Relaxed crystal structures

Mn3Si (Fm-3m), relaxed in PBE:
{"group": "Fm-3m", "cell": {"a": 5.642}, "sites": [["Mn", "4a", 0, 0, 0], ["Mn", "8c", 0.25, 0.25, 0.25], ["Si", "4b", 0.5, 0.5, 0.5]]}

Mn2PdPt (I4/mmm), relaxed in PBE:
{"group": "I4/mmm", "cell": {"a": 3.976, "c": 7.395}, "sites": [["Mn", "4d", 0, 0.5, 0.25], ["Pd", "2a", 0, 0, 0], ["Pt", "2b", 0, 0, 0.5]]}

Mn2IrPt (Fm-3m), relaxed in PBE:
{"group": "Fm-3m", "cell": {"a": 6.139}, "sites": [["Ir", "4a", 0, 0, 0], ["Mn", "8c", 0.25, 0.25, 0.25], ["Pt", "4b", 0.5, 0.5, 0.5]]}

Mn2IrPt (I4/mmm), relaxed in PBE:
{"group": "I4/mmm", "cell": {"a": 3.897, "c": 7.352}, "sites": [["Mn", "4d", 0, 0.5, 0.25], ["Ir", "2a", 0, 0, 0], ["Pt", "2b", 0, 0, 0.5]]}

Mn2NiPt (I4/mmm), relaxed in PBE:
{"group": "I4/mmm", "cell": {"a": 3.781, "c": 7.405}, "sites": [["Mn", "4d", 0, 0.5, 0.25], ["Ni", "2a", 0, 0, 0], ["Pt", "2b", 0, 0, 0.5]]}

Mn2RhIr (I4/mmm), relaxed in PBE:
{"group": "I4/mmm", "cell": {"a": 3.838, "c": 7.244}, "sites": [["Mn", "4d", 0, 0.5, 0.25], ["Rh", "2a", 0, 0, 0], ["Ir", "2b", 0, 0, 0.5]]}

Cr2NiPt (I4/mmm), relaxed in PBE:
{"group": "I4/mmm", "cell": {"a": 3.668, "c": 7.673}, "sites": [["Cr", "4d", 0, 0.5, 0.25], ["Ni", "2a", 0, 0, 0], ["Pt", "2b", 0, 0, 0.5]]}

Mn2OsPt (I4/mmm), relaxed in PBE:
{"group": "I4/mmm", "cell": {"a": 3.869, "c": 7.256}, "sites": [["Mn", "4d", 0, 0.5, 0.25], ["Os", "2a", 0, 0, 0], ["Pt", "2b", 0, 0, 0.5]]}

Mn2RuPt (Fm-3m), relaxed in PBE:
{"group": "Fm-3m", "cell": {"a": 6.09}, "sites": [["Ru", "4a", 0, 0, 0], ["Mn", "8c", 0.25, 0.25, 0.25], ["Pt", "4b", 0.5, 0.5, 0.5]]}

Mn2RuPt (I4/mmm), relaxed in PBE:
{"group": "I4/mmm", "cell": {"a": 3.867, "c": 7.266}, "sites": [["Mn", "4d", 0, 0.5, 0.25], ["Ru", "2a", 0, 0, 0], ["Pt", "2b", 0, 0, 0.5]]}

Pt2MnGa (I4/mmm), relaxed in PBE:
{"group": "I4/mmm", "cell": {"a": 4.615, "c": 5.649}, "sites": [["Pt", "4d", 0, 0.5, 0.25], ["Mn", "2a", 0, 0, 0], ["Ga", "2b", 0, 0, 0.5]]}

Mn2NiPd (I4/mmm), relaxed in PBE:
{"group": "I4/mmm", "cell": {"a": 3.784, "c": 7.377}, "sites": [["Mn", "4d", 0, 0.5, 0.25], ["Ni", "2a", 0, 0, 0], ["Pd", "2b", 0, 0, 0.5]]}
